Relaxed structures: CuAu(101) on Al-ended LiAlO2(101) (γ-LiAlO2 structure)

The metal film is strained to fit the substrate, and the learned potential PET-MAD placed it. DFT then relaxed the substrate's upper half and the film's two nearest planes, with the rest of the film rigid.

The interface (24 Al, 28 Au, 28 Cu, 24 Li and 48 O atoms), relaxed in r2SCAN+rVV10:
152
Lattice="0 -5.1427 0 16.1614 0 0 0 0 31.4877" pbc="T T F"
Li 1.503 -2.562 5.5
Li 9.584 -2.562 5.5
O 0.414 -3.87 6.081
O 8.495 -3.87 6.081
Li 0.271 -0.589 6.254
Li 8.352 -0.589 6.254
O 2.056 -1.148 6.477
O 10.137 -1.148 6.477
Li 2.047 -4.483 6.793
Li 10.128 -4.483 6.793
Li 5.678 -0.898 7.146
Li 13.758 -0.898 7.146
O 5.776 -4.098 7.212
O 13.856 -4.098 7.212
Al 7.399 -3.447 7.369
Al 15.48 -3.447 7.369
O 7.33 -1.665 7.586
O 15.41 -1.665 7.586
O 3.009 -3.438 7.983
O 11.09 -3.438 7.983
Al 2.741 -1.69 7.976
Al 10.822 -1.69 7.976
Al 4.511 -4.228 8.41
Al 12.592 -4.228 8.41
O 4.24 -0.852 8.418
O 12.321 -0.852 8.418
O 8.052 -4.273 8.824
O 16.133 -4.273 8.824
Al 8.032 -0.891 9.026
Al 16.112 -0.891 9.026
O 1.565 -1.52 9.306
O 9.645 -1.52 9.306
Li 1.597 -3.51 9.478
Li 9.677 -3.51 9.478
O 5.033 -3.651 9.987
O 13.114 -3.651 9.987
Li 5.18 -1.602 9.969
Li 13.261 -1.602 9.969
Li 6.842 -4.16 10.406
Li 14.923 -4.16 10.406
O 6.989 -1.081 10.438
O 15.07 -1.081 10.438
Li 2.348 -0.959 10.96
Li 10.429 -0.959 10.96
O 2.381 -4.075 11.124
O 10.461 -4.075 11.124
Al 4.003 -3.472 11.402
Al 12.084 -3.472 11.402
O 3.996 -1.715 11.602
O 12.089 -1.717 11.611
O 7.76 -3.43 11.97
O 15.825 -3.427 11.983
Al 7.553 -1.678 11.989
Al 15.627 -1.673 12.003
Al 1.159 -4.241 12.395
Al 9.248 -4.25 12.393
O 0.956 -0.854 12.447
O 9.04 -0.861 12.441
O 4.722 -4.284 12.767
O 12.805 -4.292 12.774
Al 4.721 -0.886 12.96
Al 12.808 -0.897 12.98
O 6.338 -1.494 13.264
O 14.433 -1.486 13.305
Li 6.334 -3.513 13.475
Li 14.408 -3.523 13.549
O 9.859 -3.662 13.936
O 1.729 -3.636 13.947
Li 1.929 -1.622 13.912
Li 10.016 -1.642 13.894
Li 3.533 -4.194 14.407
Li 11.63 -4.225 14.405
O 11.781 -1.072 14.407
O 3.701 -1.038 14.396
Li 7.185 -0.962 14.908
Li 15.249 -0.986 15.018
O 7.253 -4.12 15.096
O 15.328 -4.126 15.293
Al 0.782 -3.478 15.424
Al 8.854 -3.506 15.367
O 8.786 -1.759 15.554
O 0.752 -1.724 15.636
O 4.675 -3.386 15.659
O 12.72 -3.435 15.706
Al 12.363 -1.76 15.904
Al 4.361 -1.707 15.867
Al 6.009 -4.213 16.326
O 5.795 -0.818 16.408
Al 14.01 -4.284 16.452
O 13.769 -0.882 16.51
O 1.587 -4.326 16.734
O 9.48 -4.382 16.751
Al 9.52 -0.97 16.903
Al 1.561 -0.915 16.943
O 3.149 -1.624 17.122
O 11.107 -1.638 17.113
Cu 6.402 -0.727 18.414
Cu 1.996 -3.461 18.501
Cu 13.605 -1.094 18.645
Cu 8.989 -4.067 18.689
Au 6.56 -3.269 18.709
Cu 11.186 -2.581 18.838
Cu 4.141 -1.99 18.821
Cu 15.849 -4.822 18.921
Au 15.889 -2.263 18.939
Au 13.586 -3.672 18.995
Au 8.719 -1.529 19.244
Au 4.257 -4.536 19.265
Au 11.281 -0.006 19.342
Au 1.902 -0.82 19.507
Au 5.489 -1.289 21.018
Au 7.73 -4.869 21.185
Au 10.025 -3.373 21.196
Au 12.375 -1.936 21.169
Au 14.647 -0.455 21.221
Au 0.803 -4.135 21.339
Au 3.122 -2.689 21.259
Cu 5.46 -3.833 21.547
Cu 14.673 -3.034 21.476
Cu 10.047 -0.843 21.548
Cu 12.381 -4.49 21.56
Cu 7.723 -2.349 21.571
Cu 0.754 -1.636 21.615
Cu 3.222 -0.13 21.608
Cu 6.231 -5.07 23.718
Au 10.848 -4.703 23.718
Cu 15.466 -4.335 23.718
Au 3.922 -3.968 23.718
Cu 8.54 -3.601 23.718
Au 13.157 -3.233 23.718
Cu 1.613 -2.866 23.718
Au 6.231 -2.499 23.718
Cu 10.848 -2.131 23.718
Au 15.466 -1.764 23.718
Cu 3.922 -1.397 23.718
Au 8.54 -1.029 23.718
Cu 13.157 -0.662 23.718
Au 1.613 -0.295 23.718
Cu 9.448 -5.046 25.934
Au 14.066 -4.678 25.934
Cu 2.522 -4.311 25.934
Au 7.139 -3.944 25.934
Cu 11.757 -3.577 25.934
Au 0.213 -3.209 25.934
Cu 4.831 -2.842 25.934
Au 9.448 -2.475 25.934
Cu 14.066 -2.107 25.934
Au 2.522 -1.74 25.934
Cu 7.139 -1.373 25.934
Au 11.757 -1.005 25.934
Cu 0.213 -0.638 25.934
Au 4.831 -0.271 25.934

The substrate's slab alone (24 Al, 24 Li and 48 O atoms), relaxed in r2SCAN+rVV10:
96
Lattice="0 -5.1427 0 16.1614 0 0 0 0 31.4877" pbc="T T F"
Li 1.503 -2.562 5.5
Li 9.584 -2.562 5.5
O 0.414 -3.87 6.081
O 8.495 -3.87 6.081
Li 0.271 -0.589 6.254
Li 8.352 -0.589 6.254
O 2.056 -1.148 6.477
O 10.137 -1.148 6.477
Li 2.047 -4.483 6.793
Li 10.128 -4.483 6.793
Li 5.678 -0.898 7.146
Li 13.758 -0.898 7.146
O 5.776 -4.098 7.212
O 13.856 -4.098 7.212
Al 7.399 -3.447 7.369
Al 15.48 -3.447 7.369
O 7.33 -1.665 7.586
O 15.41 -1.665 7.586
O 3.009 -3.438 7.983
O 11.09 -3.438 7.983
Al 2.741 -1.69 7.976
Al 10.822 -1.69 7.976
Al 4.511 -4.228 8.41
Al 12.592 -4.228 8.41
O 4.24 -0.852 8.418
O 12.321 -0.852 8.418
O 8.052 -4.273 8.824
O 16.133 -4.273 8.824
Al 8.032 -0.891 9.026
Al 16.112 -0.891 9.026
O 1.565 -1.52 9.306
O 9.645 -1.52 9.306
Li 1.597 -3.51 9.478
Li 9.677 -3.51 9.478
O 5.033 -3.651 9.987
O 13.114 -3.651 9.987
Li 5.18 -1.602 9.969
Li 13.261 -1.602 9.969
Li 6.842 -4.16 10.406
Li 14.923 -4.16 10.406
O 6.989 -1.081 10.438
O 15.07 -1.081 10.438
Li 2.348 -0.959 10.96
Li 10.429 -0.959 10.96
O 2.381 -4.075 11.124
O 10.461 -4.075 11.124
Al 4.003 -3.472 11.402
Al 12.084 -3.472 11.402
O 3.991 -1.72 11.627
O 12.072 -1.72 11.627
O 7.775 -3.423 11.932
O 15.855 -3.423 11.933
Al 7.569 -1.668 11.978
Al 15.65 -1.668 11.979
Al 1.17 -4.248 12.403
Al 9.25 -4.248 12.403
O 0.973 -0.861 12.438
O 9.054 -0.861 12.438
O 4.701 -4.293 12.793
O 12.782 -4.293 12.793
Al 4.706 -0.908 13.012
Al 12.786 -0.909 13.012
O 6.343 -1.497 13.231
O 14.424 -1.497 13.232
Li 6.369 -3.509 13.305
Li 14.453 -3.51 13.305
Li 1.957 -1.656 13.904
Li 10.038 -1.657 13.903
O 1.732 -3.662 13.964
O 9.812 -3.663 13.963
Li 3.501 -4.169 14.427
Li 11.581 -4.17 14.426
O 3.714 -1.075 14.466
O 11.794 -1.075 14.465
Li 7.181 -1.125 14.923
Li 15.258 -1.133 14.925
O 7.159 -3.968 14.962
O 15.237 -3.96 14.96
Al 0.704 -3.451 15.399
Al 8.785 -3.453 15.399
O 0.77 -1.703 15.574
O 8.851 -1.706 15.574
O 4.497 -3.417 15.892
O 12.574 -3.418 15.892
Al 5.866 -4.377 15.992
Al 13.944 -4.377 15.99
Al 4.282 -1.694 16.066
Al 12.361 -1.694 16.064
O 5.839 -0.896 16.301
O 13.92 -0.896 16.298
Al 1.639 -0.75 16.729
Al 9.719 -0.751 16.729
O 1.091 -4.311 16.827
O 9.17 -4.314 16.826
O 3.112 -1.312 17.255
O 11.194 -1.31 17.256

The strained film alone (28 Au and 28 Cu atoms), relaxed in r2SCAN+rVV10:
56
Lattice="0 -5.1427 0 16.1614 0 0 0 0 31.4877" pbc="T T F"
Au 11.019 -4.971 19.001
Au 4.092 -4.235 19.002
Au 13.328 -3.502 19.005
Au 6.398 -2.761 19.005
Au 15.639 -2.032 19.011
Au 8.707 -1.299 19.014
Au 1.784 -0.559 19
Cu 15.642 -4.606 19.123
Cu 8.707 -3.879 19.122
Cu 1.792 -3.126 19.119
Cu 11.017 -2.405 19.12
Cu 4.095 -1.664 19.113
Cu 13.332 -0.933 19.118
Cu 6.413 -0.191 19.102
Cu 2.891 -4.899 21.35
Au 7.503 -4.522 21.438
Cu 12.12 -4.163 21.355
Au 0.578 -3.79 21.444
Cu 5.194 -3.429 21.355
Au 9.811 -3.052 21.44
Cu 14.431 -2.691 21.355
Au 2.889 -2.324 21.438
Cu 7.503 -1.954 21.358
Au 12.121 -1.589 21.435
Cu 0.58 -1.221 21.35
Au 5.197 -0.855 21.424
Cu 9.816 -0.484 21.35
Au 14.429 -0.117 21.434
Cu 6.231 -5.07 23.718
Au 10.848 -4.703 23.718
Cu 15.466 -4.335 23.718
Au 3.922 -3.968 23.718
Cu 8.54 -3.601 23.718
Au 13.157 -3.233 23.718
Cu 1.613 -2.866 23.718
Au 6.231 -2.499 23.718
Cu 10.848 -2.131 23.718
Au 15.466 -1.764 23.718
Cu 3.922 -1.397 23.718
Au 8.54 -1.029 23.718
Cu 13.157 -0.662 23.718
Au 1.613 -0.295 23.718
Cu 9.448 -5.046 25.934
Au 14.066 -4.678 25.934
Cu 2.522 -4.311 25.934
Au 7.139 -3.944 25.934
Cu 11.757 -3.577 25.934
Au 0.213 -3.209 25.934
Cu 4.831 -2.842 25.934
Au 9.448 -2.475 25.934
Cu 14.066 -2.107 25.934
Au 2.522 -1.74 25.934
Cu 7.139 -1.373 25.934
Au 11.757 -1.005 25.934
Cu 0.213 -0.638 25.934
Au 4.831 -0.271 25.934

The substrate's slab alone (24 Al, 24 Li and 48 O atoms), relaxed in r2SCAN+rVV10:
96
Lattice="0 -5.1427 0 16.1614 0 0 0 0 31.4877" pbc="T T F"
Li 1.503 -2.562 5.5
Li 9.584 -2.562 5.5
O 0.414 -3.87 6.081
O 8.495 -3.87 6.081
Li 0.271 -0.589 6.254
Li 8.352 -0.589 6.254
O 2.056 -1.148 6.477
O 10.137 -1.148 6.477
Li 2.047 -4.483 6.793
Li 10.128 -4.483 6.793
Li 5.678 -0.898 7.146
Li 13.758 -0.898 7.146
O 5.776 -4.098 7.212
O 13.856 -4.098 7.212
Al 7.399 -3.447 7.369
Al 15.48 -3.447 7.369
O 7.33 -1.665 7.586
O 15.41 -1.665 7.586
O 3.009 -3.438 7.983
O 11.09 -3.438 7.983
Al 2.741 -1.69 7.976
Al 10.822 -1.69 7.976
Al 4.511 -4.228 8.41
Al 12.592 -4.228 8.41
O 4.24 -0.852 8.418
O 12.321 -0.852 8.418
O 8.052 -4.273 8.824
O 16.133 -4.273 8.824
Al 8.032 -0.891 9.026
Al 16.112 -0.891 9.026
O 1.565 -1.52 9.306
O 9.645 -1.52 9.306
Li 1.597 -3.51 9.478
Li 9.677 -3.51 9.478
O 5.033 -3.651 9.987
O 13.114 -3.651 9.987
Li 5.18 -1.602 9.969
Li 13.261 -1.602 9.969
Li 6.842 -4.16 10.406
Li 14.923 -4.16 10.406
O 6.989 -1.081 10.438
O 15.07 -1.081 10.438
Li 2.348 -0.959 10.96
Li 10.429 -0.959 10.96
O 2.381 -4.075 11.124
O 10.461 -4.075 11.124
Al 4.003 -3.472 11.402
Al 12.084 -3.472 11.402
O 3.99 -1.72 11.621
O 12.071 -1.72 11.621
O 7.775 -3.423 11.936
O 15.855 -3.423 11.936
Al 7.569 -1.664 11.98
Al 15.649 -1.664 11.98
Al 1.17 -4.252 12.404
Al 9.25 -4.252 12.404
O 0.979 -0.864 12.426
O 9.059 -0.864 12.426
O 4.696 -4.294 12.797
O 12.777 -4.294 12.797
Al 4.698 -0.911 13.009
Al 12.779 -0.911 13.009
O 6.336 -1.492 13.225
O 14.417 -1.492 13.225
Li 6.371 -3.526 13.283
Li 14.452 -3.526 13.283
Li 1.936 -1.641 13.913
Li 10.017 -1.641 13.913
O 1.721 -3.681 13.975
O 9.802 -3.681 13.975
Li 3.493 -4.178 14.426
Li 11.574 -4.178 14.426
O 3.705 -1.086 14.46
O 11.786 -1.086 14.46
O 7.117 -3.696 15.026
O 15.198 -3.696 15.026
Li 7.044 -1.596 15.017
Li 15.124 -1.596 15.017
Al 0.731 -3.441 15.426
Al 8.812 -3.441 15.426
O 0.801 -1.691 15.581
O 8.882 -1.691 15.581
O 4.474 -3.432 15.897
O 12.554 -3.432 15.897
Al 5.866 -4.376 15.96
Al 13.947 -4.376 15.96
Al 4.266 -1.702 16.061
Al 12.347 -1.702 16.061
O 5.831 -0.893 16.265
O 13.911 -0.893 16.265
Al 1.644 -0.741 16.746
Al 9.724 -0.741 16.746
O 1.067 -4.312 16.854
O 9.148 -4.312 16.853
O 3.125 -1.293 17.269
O 11.206 -1.293 17.269

The strained film alone (28 Au and 28 Cu atoms), relaxed in r2SCAN+rVV10:
56
Lattice="0 -5.1427 0 16.1614 0 0 0 0 31.4877" pbc="T T F"
Au 7.464 -5.127 19.203
Au 0.538 -4.393 19.203
Au 9.773 -3.658 19.203
Au 2.847 -2.923 19.203
Au 12.082 -2.189 19.203
Au 5.156 -1.454 19.203
Au 14.391 -0.719 19.203
Cu 12.087 -4.767 19.387
Cu 5.16 -4.032 19.387
Cu 14.395 -3.298 19.387
Cu 7.469 -2.563 19.387
Cu 0.543 -1.828 19.387
Cu 9.778 -1.094 19.387
Cu 2.851 -0.359 19.387
Cu 15.382 -4.871 21.549
Cu 8.456 -4.136 21.549
Cu 1.529 -3.401 21.549
Cu 10.764 -2.667 21.549
Cu 3.838 -1.932 21.549
Cu 13.073 -1.197 21.549
Cu 6.147 -0.463 21.549
Au 3.84 -4.505 21.686
Au 13.075 -3.77 21.686
Au 6.149 -3.035 21.686
Au 15.384 -2.301 21.686
Au 8.458 -1.566 21.686
Au 1.531 -0.831 21.686
Au 10.766 -0.097 21.686
Au 7.247 -4.775 23.948
Cu 11.865 -4.408 23.948
Au 0.321 -4.04 23.948
Cu 4.939 -3.673 23.948
Au 9.556 -3.306 23.948
Cu 14.174 -2.938 23.948
Au 2.63 -2.571 23.948
Cu 7.247 -2.204 23.948
Au 11.865 -1.836 23.948
Cu 0.321 -1.469 23.948
Au 4.939 -1.102 23.948
Cu 9.556 -0.734 23.948
Au 14.174 -0.367 23.948
Cu 2.63 0 23.948
Cu 5.847 -5.118 26.164
Au 10.465 -4.751 26.164
Cu 15.082 -4.383 26.164
Au 3.538 -4.016 26.164
Cu 8.156 -3.649 26.164
Au 12.773 -3.282 26.164
Cu 1.229 -2.914 26.164
Au 5.847 -2.547 26.164
Cu 10.465 -2.179 26.164
Au 15.082 -1.812 26.164
Cu 3.538 -1.445 26.164
Au 8.156 -1.077 26.164
Cu 12.773 -0.71 26.164
Au 1.229 -0.343 26.164
